Relaxed structures from a DFT study of atomic C adsorbed on Mo/Si-terminated tetragonal MoSi2(110)

They can include metastable forms and reference structures, such as a clean host or a free molecule. Learned potentials proposed many of the starting structures, and made any amorphous part.

A slab (CMo28Si56), relaxed in rev-vdW-DF2 with the first 42 atoms held:
85
Lattice="12.0174 0 0 -6.0044 10.4182 0 0 0 20" pbc="T T F"
Si 10.746 0.245 6
Mo 8.155 0.744 6
Si 5.564 1.243 6
Si 3.021 1.733 6
Mo 0.43 2.232 6
Si 9.857 2.732 6
Si 7.314 3.222 6
Mo 4.723 3.721 6
Si 2.132 4.22 6
Si -0.411 4.71 6
Mo -3.002 5.209 6
Si 6.424 5.708 6
Si 3.881 6.198 6
Mo 1.29 6.697 6
Si -1.301 7.197 6
Si -3.844 7.686 6
Mo 5.583 8.186 6
Si 2.992 8.685 6
Si 0.449 9.175 6
Mo -2.142 9.674 6
Si -4.733 10.173 6
Mo 0 0 8.274
Si 9.426 0.499 8.274
Si 6.884 0.989 8.274
Mo 4.293 1.488 8.274
Si 1.702 1.988 8.274
Si -0.841 2.477 8.274
Mo 8.585 2.977 8.274
Si 5.994 3.476 8.274
Si 3.451 3.966 8.274
Mo 0.86 4.465 8.274
Si -1.731 4.964 8.274
Si 7.744 5.454 8.274
Mo 5.153 5.953 8.274
Si 2.562 6.452 8.274
Si 0.019 6.942 8.274
Mo -2.572 7.441 8.274
Si 6.854 7.941 8.274
Si 4.312 8.431 8.274
Mo 1.721 8.93 8.274
Si -0.871 9.429 8.274
Si -3.413 9.919 8.274
Mo 8.147 0.728 10.502
Mo 0.438 2.251 10.502
Mo 4.725 3.723 10.528
Mo 9.02 5.197 10.531
Mo 1.29 6.698 10.514
Mo 5.577 8.2 10.531
Mo -2.145 9.674 10.528
Si 10.738 0.258 10.551
Si 5.561 1.231 10.564
Si 3.024 1.748 10.563
Si 9.863 2.72 10.551
Si 7.314 3.2 10.563
Si 2.14 4.228 10.568
Si -0.412 4.718 10.571
Si 6.44 5.707 10.577
Si 3.891 6.202 10.574
Si -1.311 7.194 10.574
Si -3.86 7.69 10.576
Si 2.992 8.679 10.571
Si 0.439 9.169 10.567
Si -4.734 10.197 10.564
Mo -0.037 0.082 12.707
Mo 4.292 1.49 12.714
Mo 8.621 2.899 12.707
Mo 0.88 4.503 12.719
Mo 5.259 5.963 12.74
Mo -2.681 7.436 12.739
Mo 1.699 8.896 12.719
Si 9.389 0.432 12.801
Si 6.902 0.96 12.813
Si 1.682 2.02 12.813
Si -0.806 2.549 12.801
Si 5.978 3.429 12.838
Si 3.515 4.01 12.843
Si 2.596 6.441 12.802
Si -0.017 6.958 12.802
Si -0.936 9.389 12.844
Si -3.398 9.971 12.838
Si -1.726 4.935 12.863
Si 7.812 5.18 12.879
Si 6.784 8.219 12.878
Si 4.305 8.463 12.863
C 7.305 6.702 13.662

A slab (CMo28Si56), relaxed in rev-vdW-DF2 with the first 42 atoms held:
85
Lattice="12.0174 0 0 -6.0044 10.4182 0 0 0 20" pbc="T T F"
Si 10.746 0.245 6
Mo 8.155 0.744 6
Si 5.564 1.243 6
Si 3.021 1.733 6
Mo 0.43 2.232 6
Si 9.857 2.732 6
Si 7.314 3.222 6
Mo 4.723 3.721 6
Si 2.132 4.22 6
Si -0.411 4.71 6
Mo -3.002 5.209 6
Si 6.424 5.708 6
Si 3.881 6.198 6
Mo 1.29 6.697 6
Si -1.301 7.197 6
Si -3.844 7.686 6
Mo 5.583 8.186 6
Si 2.992 8.685 6
Si 0.449 9.175 6
Mo -2.142 9.674 6
Si -4.733 10.173 6
Mo 0 0 8.274
Si 9.426 0.499 8.274
Si 6.884 0.989 8.274
Mo 4.293 1.488 8.274
Si 1.702 1.988 8.274
Si -0.841 2.477 8.274
Mo 8.585 2.977 8.274
Si 5.994 3.476 8.274
Si 3.451 3.966 8.274
Mo 0.86 4.465 8.274
Si -1.731 4.964 8.274
Si 7.744 5.454 8.274
Mo 5.153 5.953 8.274
Si 2.562 6.452 8.274
Si 0.019 6.942 8.274
Mo -2.572 7.441 8.274
Si 6.854 7.941 8.274
Si 4.312 8.431 8.274
Mo 1.721 8.93 8.274
Si -0.871 9.429 8.274
Si -3.413 9.919 8.274
Mo 8.156 0.74 10.521
Si 5.579 1.238 10.549
Si 3.04 1.728 10.532
Mo 0.43 2.232 10.534
Si 9.837 2.737 10.531
Si 7.299 3.226 10.55
Mo 4.722 3.725 10.521
Mo 9.01 5.212 10.518
Mo 1.29 6.695 10.506
Mo 5.583 8.188 10.506
Mo -2.137 9.671 10.518
Si 10.746 0.252 10.587
Si 2.131 4.213 10.587
Si -0.415 4.704 10.589
Si 6.421 5.719 10.572
Si 3.874 6.203 10.567
Si -1.296 7.189 10.569
Si -3.848 7.694 10.569
Si 3 8.68 10.567
Si 0.453 9.164 10.572
Si -4.729 10.179 10.589
Mo 4.355 1.474 12.704
Mo 8.523 2.991 12.703
Mo 5.146 5.996 12.717
Mo -2.572 7.441 12.716
Mo 1.728 8.887 12.717
Mo 0.014 0.065 12.756
Si 6.93 0.958 12.848
Si -1.136 2.533 12.85
Si 5.948 3.507 12.848
Mo 0.847 4.399 12.757
Si 7.752 5.466 12.829
Si 2.506 6.41 12.812
Si 0.058 6.887 12.814
Si 6.815 7.995 12.814
Si 4.368 8.473 12.812
Si -0.878 9.416 12.829
Si 9.364 0.482 12.866
Si 1.997 1.931 12.853
Si 3.514 3.982 12.866
Si -1.796 4.989 12.86
Si -3.349 9.893 12.86
C 0.43 2.233 13.644
